Relaxed structures from a DFT study of an N vacancy near the interface of Si3N4 on Si(111)

They can include metastable forms and reference structures, such as a clean host or a free molecule. Learned potentials proposed many of the starting structures, and made any amorphous part.

A periodic cell (H25N82Si172, net moment 1 μB), relaxed in r2SCAN:
279
Lattice="11.5491 0 0 0 13.3358 0 -0.9832 0.6514 26.3475" pbc="T T T"
Si 7.373 6.6 0.451
Si 11.143 6.763 0.463
Si 1.613 3.306 0.568
Si 3.623 6.928 0.592
Si 1.866 10.161 0.618
Si 5.281 3.64 0.693
Si 5.749 10.239 0.712
Si 3.841 0.198 0.845
Si 9.337 3.519 0.813
Si 9.372 10.228 0.893
Si 11.315 0.283 1.04
Si 7.659 0.254 1.078
Si 1.637 5.675 1.151
Si 11.381 9.04 1.263
Si 1.857 12.39 1.315
Si 7.508 8.887 1.402
Si 7.31 2.534 1.542
Si 3.747 9.108 1.456
Si 3.546 2.387 1.618
Si 9.308 5.74 1.556
Si 5.448 5.783 1.554
Si 5.715 12.405 1.615
Si 11.239 2.487 1.651
Si 9.487 12.377 1.819
Si 1.681 5.708 3.645
Si 11.363 9.053 3.708
Si 7.478 9.008 3.804
Si 3.673 9.086 3.812
Si 1.716 12.428 3.754
Si 3.593 2.418 3.942
Si 7.429 2.461 3.895
Si 5.528 5.771 3.904
Si 9.359 5.752 3.899
Si 5.57 12.431 3.932
Si 11.286 2.41 3.976
Si 9.453 12.402 4.096
Si 1.722 7.928 4.516
Si 3.577 4.651 4.635
Si 11.319 4.655 4.624
Si 9.433 7.98 4.61
Si -0.143 11.26 4.633
Si 3.623 11.307 4.603
Si 1.676 1.276 4.681
Si 5.536 1.324 4.702
Si 9.341 1.323 4.737
Si 7.441 4.653 4.705
Si 5.549 7.981 4.681
Si 7.47 11.255 4.651
Si 1.714 7.926 6.912
Si 3.629 11.295 6.946
Si 1.684 1.288 7.039
Si 5.542 1.311 7.05
Si -0.246 4.624 6.996
Si 3.598 4.622 7.017
Si 7.458 4.634 7.047
Si 5.534 7.974 7.031
Si 9.401 7.958 6.974
Si -0.192 11.294 6.984
Si 7.447 11.284 7.008
Si 9.351 1.299 7.086
Si -0.217 6.84 7.744
Si 1.719 10.162 7.696
Si 9.398 10.19 7.704
Si 1.662 3.522 7.825
Si 3.616 6.827 7.797
Si 7.454 6.858 7.786
Si 5.52 10.199 7.809
Si -0.246 13.528 7.82
Si 3.623 13.496 7.77
Si 5.543 3.532 7.854
Si 9.371 3.514 7.854
Si 7.424 13.504 7.871
Si 1.702 10.187 10.02
Si 9.372 10.184 10.026
Si -0.225 6.823 10.094
Si 7.419 6.838 10.135
Si 3.635 13.48 10.111
Si 1.648 3.525 10.205
Si 5.571 3.519 10.24
Si 9.349 3.486 10.231
Si 3.628 6.794 10.163
Si 5.505 10.196 10.166
Si -0.249 13.557 10.193
Si 7.408 13.493 10.26
Si -0.237 9.082 10.706
Si 3.61 2.371 10.827
Si 3.563 9.032 10.829
Si 7.457 9.074 10.83
Si 9.359 5.746 10.859
Si 1.699 12.401 10.855
Si 9.381 12.371 10.872
Si 1.685 5.758 11.002
Si -0.276 2.448 11.1
Si 5.544 5.728 11.101
Si 5.473 12.373 11.104
Si 7.447 2.357 11.16
Si -0.281 9.08 12.993
Si 3.586 2.355 13.126
Si 3.465 9.045 13.14
Si 7.387 9.084 13.149
Si 9.336 5.811 13.177
Si 9.377 12.345 13.194
Si 1.663 12.448 13.192
Si 1.759 5.805 13.396
Si -0.306 2.576 13.532
Si 5.562 5.726 13.547
Si 5.39 12.323 13.546
Si 7.455 2.311 13.637
Si 9.352 8.054 13.861
Si -0.205 11.251 13.879
Si 1.645 1.357 14.011
Si 5.42 8.081 13.988
Si 7.441 11.251 14.011
Si 3.607 4.471 14.113
Si 1.517 8.061 14.072
Si -0.275 5.04 14.189
Si 3.376 11.122 14.16
Si 9.528 1.073 14.271
Si 5.29 1.214 14.332
Si 7.603 4.666 14.319
H 7.628 11.045 15.481
N 9.664 8.237 15.579
N 5.359 8.662 15.618
N 0.145 11.224 15.62
N 1.914 1.427 15.725
N 3.456 3.867 15.718
H 7.053 2.148 15.779
N -0.578 5.881 15.802
N 1.021 8.428 15.796
N 2.984 10.45 15.798
N 9.851 13.596 15.832
N 8.029 4.841 16.023
H 9.347 9.128 15.952
N 4.738 1.227 16.063
H 6.091 8.294 16.222
Si 3.29 2.218 16.322
Si -0.447 7.62 16.304
Si 1.319 10.104 16.321
H 1.51 0.731 16.356
H -0.358 3.19 16.603
Si 9.665 5.031 16.608
Si 4.277 9.553 16.608
Si -0.588 12.405 16.643
N 7.106 2.265 16.79
N 10.22 3.405 16.795
Si 7.035 3.959 17.236
N 7.032 13.024 17.235
Si 8.76 13.375 17.166
Si 3.937 4.369 17.317
Si 5.909 1.154 17.364
N 5.55 4.609 17.51
H 3.107 7.658 17.479
H 8.157 7.864 17.503
N 5.203 10.553 17.645
N 9.657 11.92 17.632
H 3.51 12.411 17.561
H 1.869 5.325 17.708
N 0.643 13.044 17.733
N 3.594 8.503 17.767
N 3.189 2.821 17.915
N 10.816 8.151 18.038
N 0.992 10.389 18.028
Si 6.596 11.501 17.983
N 2.796 5.451 18.099
N 9.545 5.819 18.139
H 0.318 0.559 18.186
Si 9.605 2.754 18.242
N 9.399 1.071 18.392
Si 9.237 7.442 18.386
N 7.84 10.363 18.483
N 3.217 12.146 18.496
N 8.126 3.64 18.601
Si 1.554 11.929 18.713
H 10.136 5.416 18.858
N 5.087 1.413 19.012
Si 0.079 9.319 19.034
H 0.142 3.576 19.094
Si 9.237 11.213 19.098
Si 4.444 11.125 19.155
N 6.051 8.135 19.301
Si 4.339 8.344 19.286
N -0.638 3.008 19.394
N 5.876 12.048 19.434
H 7.344 1.108 19.463
Si 3.687 2.512 19.486
Si 7.282 9.27 19.624
Si 2.965 5.5 19.814
Si 8.686 0.685 19.893
H 1.586 1.592 20.015
N 8.404 7.793 19.967
N 10.343 10.163 19.971
Si 7.714 4.235 20.111
N 3.58 7.08 20.114
Si 5.566 13.552 20.132
N 3.998 4.117 20.284
N 6.521 5.454 20.254
N 4.087 9.787 20.256
N 8.605 12.345 20.265
Si 6.73 7.053 20.422
N 1.149 8.943 20.37
N 1.535 11.96 20.452
N 2.351 1.964 20.574
N 1.468 5.95 20.763
H 8.994 7.912 20.8
Si 10.289 3.223 20.942
N 9.192 4.582 20.917
Si 2.116 7.595 20.899
N 9.144 1.867 21.099
N 6.69 3.255 21.122
Si 5.441 4.434 21.197
N 7.172 9.971 21.16
N 4.413 12.917 21.271
Si 1.366 10.469 21.356
N 6.623 0.633 21.478
Si 10.231 10.103 21.743
Si 7.769 11.561 21.669
Si 2.813 12.473 21.657
Si 7.553 2.013 21.85
N 6.296 7.454 22.041
Si 3.75 9.607 22.042
N 0.011 3.72 22.115
Si 0.614 5.375 22.172
Si 2.029 1.877 22.322
N 2.729 10.892 22.346
N 2.733 8.192 22.4
Si 9.258 5.104 22.526
Si 6.557 9.039 22.493
N 0.154 10.446 22.494
N 9.142 11.167 22.55
Si 5.581 13.149 22.53
N 10.665 6.121 22.652
N 9.631 8.7 22.691
N 5.155 5.025 22.842
N 2.566 13.637 22.84
N 6.602 11.909 22.988
N 5.062 9.627 23.077
N 3.318 2.712 23.242
N 7.978 5.931 23.22
Si 6.31 6.262 23.333
N 0.606 1.62 23.419
N 7.789 2.15 23.522
N 1.714 5.788 23.454
Si 10.487 7.509 23.634
Si 8.928 9.92 23.743
Si -0.301 3.02 23.77
Si 1.997 7.485 23.806
N 5.157 0.67 23.924
Si 3.523 1.115 24
Si 4.329 3.925 23.98
N 7.303 9.544 24.024
Si 8.984 3.344 24.065
N 0.446 8.207 24.103
Si 0.223 9.945 24.146
Si 5.984 10.699 24.06
H 1.606 5.233 24.302
Si 6.454 1.685 24.511
N 5.57 3.067 24.865
Si 8.241 6.054 24.914
N 10.198 10.191 24.861
H 2.092 11.154 24.916
H 3.897 8.046 24.991
Si 0.99 1.494 25.134
N 6.582 6.653 25.104
N 9.613 7.11 25.13
H 6.189 3.79 25.225
N 2.98 7.66 25.202
N 1.202 10.791 25.232
H 10.172 11.138 25.226
N 0.585 3.258 25.29
H 3.485 5.7 25.315
H 5.104 12.338 25.27
N 8.493 4.377 25.41
N 3.827 4.747 25.395
N 5.136 11.324 25.383
N 2.64 1.041 25.458
H 7.886 13.54 25.505
N 7.199 0.893 25.784
H 8.17 11.293 25.818
N 0.025 13.89 26.226

A periodic cell (H25N82Si172, net moment 1 μB), relaxed in r2SCAN:
279
Lattice="11.5491 0 0 0 13.3358 0 -0.9832 0.6514 26.3475" pbc="T T T"
Si 7.499 6.456 0.436
Si 11.187 6.677 0.449
Si 1.586 3.354 0.495
Si 3.651 6.906 0.589
Si 5.294 3.599 0.691
Si 1.82 10.181 0.667
Si 5.708 10.192 0.714
Si 3.537 0.175 0.8
Si 11.278 0.241 0.791
Si 9.414 3.358 0.924
Si 9.335 10.22 0.924
Si 7.536 0.182 1.123
Si 1.671 5.665 1.183
Si 11.344 8.998 1.244
Si 7.499 8.823 1.367
Si 5.494 5.75 1.522
Si 3.709 9.084 1.461
Si 1.632 12.37 1.544
Si 5.516 12.394 1.549
Si 3.5 2.381 1.559
Si 7.304 2.48 1.556
Si 9.385 5.628 1.572
Si 11.338 2.362 1.737
Si 9.452 12.393 1.815
Si 1.697 5.681 3.666
Si 11.35 9.005 3.706
Si 3.662 9.046 3.819
Si 7.473 8.969 3.776
Si 3.58 2.387 3.906
Si 7.424 2.419 3.907
Si 5.548 5.738 3.884
Si 9.389 5.699 3.912
Si 1.671 12.382 3.899
Si 5.522 12.405 3.888
Si 11.326 2.37 4.039
Si 9.446 12.377 4.091
Si 1.714 7.898 4.53
Si 3.595 4.616 4.628
Si 9.423 7.937 4.606
Si 7.446 11.232 4.605
Si 3.612 11.262 4.625
Si 5.518 1.29 4.689
Si 9.348 1.294 4.749
Si 7.453 4.616 4.703
Si 11.345 4.619 4.656
Si 5.551 7.945 4.671
Si 11.356 11.197 4.688
Si 1.698 1.252 4.752
Si 1.712 7.903 6.924
Si 5.536 1.285 7.045
Si -0.234 4.602 7.02
Si 3.609 4.596 7.016
Si 7.465 4.608 7.048
Si 5.536 7.947 7.024
Si 9.397 7.931 6.973
Si -0.214 11.259 7.025
Si 3.62 11.268 6.964
Si 7.431 11.265 6.977
Si 1.7 1.266 7.095
Si 9.354 1.274 7.096
Si 1.712 10.136 7.715
Si 9.37 10.163 7.712
Si 1.675 3.506 7.85
Si -0.218 6.821 7.754
Si 3.62 6.804 7.796
Si 7.454 6.833 7.787
Si 5.519 10.174 7.806
Si -0.245 13.504 7.839
Si 3.635 13.466 7.8
Si 5.55 3.506 7.855
Si 9.377 3.49 7.862
Si 7.421 13.478 7.864
Si 1.707 10.172 10.037
Si 9.364 10.168 10.034
Si -0.219 6.812 10.101
Si 7.426 6.821 10.137
Si 3.647 13.458 10.135
Si 1.659 3.513 10.225
Si 5.579 3.502 10.242
Si 9.357 3.469 10.236
Si 3.636 6.78 10.164
Si 5.51 10.18 10.167
Si -0.243 13.541 10.21
Si 7.41 13.474 10.258
Si -0.236 9.071 10.71
Si 3.621 2.354 10.836
Si 3.572 9.017 10.838
Si 7.457 9.056 10.84
Si 9.367 5.731 10.859
Si 1.706 12.386 10.875
Si 9.383 12.356 10.881
Si 1.693 5.749 11.007
Si -0.269 2.434 11.112
Si 5.552 5.716 11.102
Si 5.484 12.353 11.12
Si 7.453 2.338 11.159
Si -0.266 9.078 12.995
Si 3.598 2.347 13.133
Si 9.354 5.8 13.174
Si 3.486 9.042 13.151
Si 7.401 9.077 13.157
Si 9.388 12.338 13.205
Si 1.679 12.441 13.214
Si 1.775 5.804 13.396
Si -0.297 2.568 13.544
Si 5.579 5.727 13.547
Si 7.464 2.297 13.634
Si 5.406 12.311 13.563
Si 9.371 8.043 13.854
Si -0.194 11.247 13.892
Si 1.657 1.355 14.025
Si 5.439 8.083 14.005
Si 7.458 11.242 14.027
Si 3.625 4.471 14.103
Si 1.539 8.061 14.072
Si -0.255 5.034 14.192
Si 3.395 11.115 14.183
Si 9.534 1.065 14.285
Si 5.299 1.206 14.341
Si 7.618 4.654 14.302
H 7.648 11.038 15.497
N 9.694 8.236 15.57
N 5.393 8.688 15.63
N 0.151 11.22 15.635
N 1.927 1.441 15.738
N 3.48 3.876 15.709
H 7.043 2.137 15.765
N -0.557 5.882 15.802
N 1.051 8.431 15.796
N 3.008 10.447 15.825
N 9.85 13.591 15.85
H 9.397 9.142 15.924
N 8.051 4.829 16.001
N 4.749 1.229 16.073
H 6.141 8.334 16.223
Si 3.308 2.233 16.325
Si -0.415 7.625 16.296
Si 1.337 10.106 16.332
H 1.522 0.749 16.373
H -0.33 3.215 16.622
Si 9.676 5.038 16.599
Si 4.31 9.559 16.64
Si -0.583 12.402 16.66
N 7.122 2.259 16.774
N 10.242 3.416 16.804
Si 7.06 3.954 17.216
Si 8.763 13.374 17.188
Si 3.974 4.388 17.3
N 7.036 13.032 17.269
Si 5.922 1.162 17.374
H 8.139 7.922 17.446
N 5.586 4.618 17.495
H 3.222 7.623 17.523
H 3.522 12.424 17.581
H 1.931 5.394 17.715
N 5.221 10.572 17.68
N 9.666 11.923 17.662
N 0.65 13.051 17.74
N 3.68 8.486 17.806
N 3.221 2.852 17.91
N 10.831 8.183 18.019
N 1.006 10.398 18.036
Si 6.601 11.527 18.035
N 2.869 5.495 18.089
N 9.508 5.86 18.107
H 0.322 0.564 18.197
Si 9.624 2.746 18.24
Si 9.237 7.503 18.305
N 9.389 1.07 18.415
N 7.837 10.395 18.528
N 3.224 12.16 18.516
N 8.136 3.62 18.585
Si 1.561 11.937 18.721
H 10.065 5.461 18.855
N 5.113 1.437 19.026
Si 0.081 9.343 19.046
H 0.133 3.591 19.092
Si 9.239 11.235 19.138
Si 4.449 11.141 19.181
Si 4.43 8.341 19.331
N -0.613 2.975 19.388
N 6.125 8.104 19.43
H 7.34 1.114 19.538
Si 3.726 2.547 19.477
N 5.874 12.073 19.488
Si 7.309 9.291 19.671
Si 3.033 5.537 19.803
Si 8.697 0.701 19.929
N 8.498 7.896 19.897
H 1.598 1.682 19.977
N 10.349 10.188 20.011
Si 7.718 4.181 20.103
N 3.648 7.1 20.157
Si 5.573 13.589 20.177
N 4.045 4.14 20.291
N 6.563 5.44 20.255
N 4.119 9.798 20.272
N 8.598 12.362 20.306
N 1.161 8.972 20.373
N 2.377 2.017 20.54
Si 6.93 7.017 20.512
N 1.526 11.962 20.456
N 1.503 6.017 20.664
H 9.151 8.034 20.668
Si 10.299 3.257 20.926
N 9.214 4.566 20.856
Si 2.157 7.639 20.87
N 9.169 1.886 21.128
N 6.74 3.243 21.192
Si 5.488 4.433 21.219
N 7.21 9.954 21.225
N 4.373 12.985 21.289
Si 1.369 10.478 21.376
N 6.592 0.664 21.564
Si 2.782 12.497 21.65
Si 7.736 11.579 21.712
Si 10.214 10.158 21.797
Si 7.61 2.001 21.95
Si 9.126 5.838 21.942
N 0.01 3.921 21.98
Si 0.606 5.527 22.043
Si 3.769 9.618 22.045
N 6.558 7.358 22.183
Si 2.049 1.93 22.263
N 2.751 10.913 22.35
N 10.691 6.381 22.41
N 2.718 8.23 22.395
N 0.155 10.488 22.522
Si 6.623 8.984 22.564
N 9.119 11.229 22.608
Si 5.508 13.165 22.582
N 9.615 8.766 22.796
N 2.449 13.659 22.814
N 5.21 4.997 22.863
N 6.524 11.902 23.009
N 5.086 9.54 23.075
N 0.55 1.835 23.21
N 3.316 2.694 23.268
N 8.129 5.444 23.256
N 1.631 5.876 23.399
Si 6.508 6.078 23.397
N 7.886 1.936 23.637
Si -0.288 3.298 23.565
Si 10.536 7.557 23.656
Si 1.993 7.535 23.808
Si 8.913 9.996 23.817
N 5.013 0.611 24.023
Si 3.348 1.086 24.047
Si 4.377 3.885 23.977
N 7.299 9.569 24.097
Si 5.938 10.667 24.07
H 1.579 5.239 24.192
N 0.464 8.284 24.163
Si 0.222 10.017 24.186
Si 6.419 1.579 24.547
Si 9.279 2.588 24.549
N 5.635 3.028 24.824
Si 0.64 1.648 24.926
Si 8.484 5.654 24.911
N 10.199 10.257 24.913
H 3.934 7.969 24.979
H 2.08 11.23 24.994
N 0.567 3.465 25.145
N 6.833 6.378 25.146
N 9.763 6.866 25.099
H 6.29 3.732 25.161
N 2.995 7.644 25.195
H 4.962 12.273 25.24
H 3.49 5.646 25.304
N 1.168 10.896 25.278
H 10.169 11.189 25.311
N 2.222 0.994 25.409
N 10.432 1.325 25.411
N 3.873 4.709 25.385
N 5.047 11.264 25.375
N 8.717 4.011 25.522
H 7.723 13.353 25.567
N 7.134 0.794 25.841
H 8.143 11.289 25.845

A periodic cell (H25N82Si172, charge -1), relaxed in r2SCAN:
279
Lattice="11.5491 0 0 0 13.3358 0 -0.9832 0.6514 26.3475" pbc="T T T"
Si 7.494 6.441 0.448
Si 11.175 6.673 0.416
Si 1.575 3.354 0.489
Si 3.638 6.902 0.578
Si 5.282 3.595 0.685
Si 1.816 10.176 0.657
Si 5.707 10.199 0.724
Si 3.522 0.175 0.795
Si 11.27 0.24 0.787
Si 9.408 3.361 0.918
Si 9.326 10.222 0.925
Si 7.527 0.182 1.123
Si 1.657 5.667 1.173
Si 11.335 8.996 1.215
Si 7.494 8.819 1.368
Si 5.481 5.747 1.519
Si 3.705 9.081 1.455
Si 1.622 12.364 1.539
Si 3.49 2.38 1.557
Si 7.297 2.481 1.552
Si 9.387 5.628 1.573
Si 5.504 12.4 1.556
Si 11.33 2.361 1.733
Si 9.444 12.395 1.813
Si 1.693 5.68 3.658
Si 11.348 9.002 3.689
Si 3.661 9.043 3.812
Si 7.472 8.968 3.773
Si 3.577 2.385 3.903
Si 7.425 2.418 3.903
Si 5.543 5.735 3.88
Si 9.392 5.699 3.909
Si 1.669 12.379 3.893
Si 5.52 12.408 3.891
Si 11.325 2.368 4.035
Si 9.446 12.377 4.088
Si 1.711 7.897 4.524
Si 3.592 4.614 4.625
Si 9.424 7.937 4.603
Si 7.446 11.231 4.603
Si 3.611 11.259 4.62
Si 1.697 1.248 4.75
Si 5.518 1.292 4.691
Si 9.348 1.292 4.749
Si 7.453 4.617 4.698
Si 11.345 4.617 4.655
Si 5.551 7.942 4.668
Si 11.355 11.191 4.682
Si 1.716 7.9 6.918
Si 5.54 1.284 7.045
Si -0.23 4.598 7.018
Si 3.611 4.593 7.013
Si 7.468 4.606 7.043
Si 5.539 7.944 7.021
Si 9.401 7.929 6.97
Si -0.209 11.255 7.02
Si 3.625 11.265 6.958
Si 7.436 11.263 6.974
Si 1.704 1.262 7.092
Si 9.359 1.27 7.096
Si 1.719 10.133 7.71
Si 9.376 10.161 7.709
Si 1.679 3.502 7.85
Si -0.213 6.818 7.75
Si 3.624 6.801 7.794
Si 7.458 6.83 7.785
Si 5.524 10.172 7.803
Si -0.239 13.499 7.84
Si 3.639 13.463 7.799
Si 5.554 3.504 7.854
Si 9.381 3.487 7.86
Si 7.426 13.475 7.865
Si 1.721 10.168 10.03
Si 9.374 10.166 10.03
Si -0.211 6.809 10.096
Si 7.433 6.816 10.135
Si 3.656 13.453 10.134
Si 1.666 3.507 10.224
Si 5.587 3.498 10.241
Si 9.365 3.463 10.234
Si 3.644 6.775 10.162
Si 5.522 10.178 10.163
Si -0.232 13.535 10.213
Si 7.42 13.469 10.259
Si -0.222 9.07 10.699
Si 3.629 2.35 10.837
Si 3.586 9.014 10.836
Si 7.468 9.052 10.837
Si 9.377 5.726 10.856
Si 1.719 12.379 10.88
Si 9.393 12.352 10.884
Si 1.7 5.744 11.005
Si -0.261 2.429 11.115
Si 5.559 5.711 11.104
Si 5.494 12.349 11.123
Si 7.462 2.334 11.16
Si -0.243 9.076 12.982
Si 3.607 2.339 13.133
Si 3.513 9.037 13.149
Si 9.366 5.79 13.17
Si 7.419 9.071 13.153
Si 9.405 12.335 13.208
Si 1.702 12.425 13.22
Si 1.783 5.8 13.392
Si -0.286 2.563 13.548
Si 5.587 5.716 13.548
Si 7.473 2.292 13.635
Si 5.423 12.306 13.568
Si 9.396 8.037 13.832
Si -0.177 11.241 13.894
Si 1.667 1.342 14.024
Si 5.461 8.073 14.008
Si 7.476 11.236 14.028
Si 3.627 4.464 14.104
Si 1.566 8.061 14.059
Si -0.246 5.032 14.201
Si 3.423 11.098 14.202
Si 9.545 1.063 14.29
Si 5.307 1.202 14.346
Si 7.628 4.648 14.301
N 9.74 8.245 15.534
H 7.664 11.03 15.496
N 5.424 8.672 15.63
N 0.171 11.217 15.635
N 1.936 1.422 15.733
N 3.461 3.869 15.706
H 7.034 2.135 15.763
N -0.547 5.883 15.801
N 1.089 8.43 15.775
N 3.044 10.422 15.839
H 9.436 9.146 15.891
N 9.858 13.591 15.851
N 8.058 4.827 15.991
N 4.755 1.229 16.072
H 6.156 8.285 16.226
Si 3.308 2.225 16.326
Si -0.378 7.632 16.281
Si 1.365 10.102 16.332
H 1.526 0.736 16.372
Si 9.679 5.051 16.614
H -0.322 3.243 16.671
Si 4.351 9.528 16.669
Si -0.573 12.398 16.664
N 7.125 2.259 16.771
N 10.242 3.428 16.817
Si 7.056 3.958 17.21
Si 8.769 13.378 17.195
Si 3.959 4.386 17.3
N 7.04 13.034 17.277
Si 5.927 1.162 17.382
H 8.177 7.979 17.378
N 5.574 4.612 17.458
H 3.317 7.578 17.58
H 3.553 12.391 17.593
H 1.92 5.402 17.717
N 5.243 10.57 17.687
N 9.673 11.928 17.66
N 0.665 13.051 17.736
N 3.788 8.439 17.848
N 3.212 2.845 17.908
N 10.875 8.207 17.971
N 1.035 10.4 18.028
N 2.858 5.49 18.091
N 9.495 5.903 18.094
Si 6.613 11.528 18.059
H 0.331 0.558 18.199
Si 9.61 2.757 18.253
Si 9.262 7.562 18.257
N 9.387 1.078 18.421
N 7.839 10.408 18.55
N 3.244 12.138 18.526
N 8.119 3.634 18.582
Si 1.579 11.937 18.72
H 9.884 5.459 18.919
N 5.104 1.433 19.024
Si 0.099 9.354 19.035
H 0.077 3.654 19.122
Si 9.244 11.242 19.141
Si 4.466 11.107 19.196
N -0.631 2.986 19.403
Si 4.542 8.278 19.393
H 7.333 1.111 19.534
Si 3.711 2.543 19.481
N 6.229 8.033 19.535
N 5.872 12.071 19.504
Si 7.355 9.266 19.699
Si 3.016 5.53 19.812
N 8.647 8.042 19.809
Si 8.69 0.702 19.936
H 1.554 1.732 19.969
N 10.391 10.235 20.008
Si 7.671 4.182 20.107
N 3.652 7.076 20.175
Si 5.565 13.588 20.18
N 4.016 4.127 20.293
N 6.515 5.442 20.257
N 4.158 9.765 20.292
N 8.597 12.367 20.307
N 1.17 8.979 20.365
N 2.355 2 20.536
H 9.338 8.149 20.541
N 1.522 11.969 20.45
N 1.479 6.028 20.654
Si 7.18 6.937 20.68
Si 10.256 3.27 20.937
N 9.168 4.552 20.862
Si 2.163 7.64 20.863
N 9.153 1.877 21.138
N 6.697 3.223 21.187
Si 5.466 4.448 21.216
N 7.211 9.955 21.253
N 4.363 12.999 21.294
Si 1.361 10.48 21.369
N 6.589 0.655 21.562
Si 2.773 12.499 21.644
Si 7.726 11.583 21.717
Si 8.979 5.931 21.84
Si 10.207 10.19 21.798
Si 7.589 2.005 21.947
N -0.025 3.937 21.982
Si 0.526 5.562 22.013
Si 3.768 9.617 22.053
Si 2.031 1.924 22.258
N 10.609 6.425 22.329
N 6.436 7.369 22.265
N 2.745 10.914 22.334
N 2.705 8.233 22.399
N 0.152 10.504 22.522
Si 6.589 8.986 22.589
N 9.118 11.266 22.616
Si 5.5 13.17 22.583
N 9.598 8.806 22.798
N 2.428 13.653 22.816
N 5.18 4.978 22.876
N 6.522 11.92 23.024
N 5.063 9.582 23.108
N 0.533 1.841 23.206
N 8.089 5.454 23.247
N 3.293 2.687 23.27
N 1.548 5.897 23.384
Si 6.465 6.083 23.423
N 7.864 1.944 23.64
Si -0.307 3.306 23.557
Si 10.501 7.559 23.612
Si 1.954 7.538 23.796
Si 8.898 10.025 23.818
N 4.996 0.615 24.024
Si 3.33 1.083 24.042
Si 4.356 3.877 23.975
N 7.289 9.595 24.12
Si 5.933 10.692 24.086
H 1.516 5.245 24.164
N 0.428 8.29 24.152
Si 0.202 10.02 24.18
Si 6.402 1.581 24.549
Si 9.264 2.593 24.541
N 5.61 3.023 24.847
Si 0.623 1.653 24.919
Si 8.466 5.646 24.881
N 10.188 10.29 24.921
H 3.899 7.963 24.957
H 2.083 11.205 24.984
N 0.55 3.466 25.144
N 9.747 6.86 25.076
H 6.269 3.734 25.16
N 6.815 6.352 25.182
N 2.965 7.632 25.186
H 3.456 5.634 25.3
N 1.168 10.883 25.274
H 10.168 11.235 25.289
H 4.955 12.3 25.261
N 2.205 0.994 25.408
N 10.421 1.321 25.411
N 3.843 4.699 25.386
N 5.051 11.293 25.399
N 8.712 4.01 25.522
H 7.697 13.342 25.561
N 7.116 0.788 25.84
H 8.126 11.304 25.853
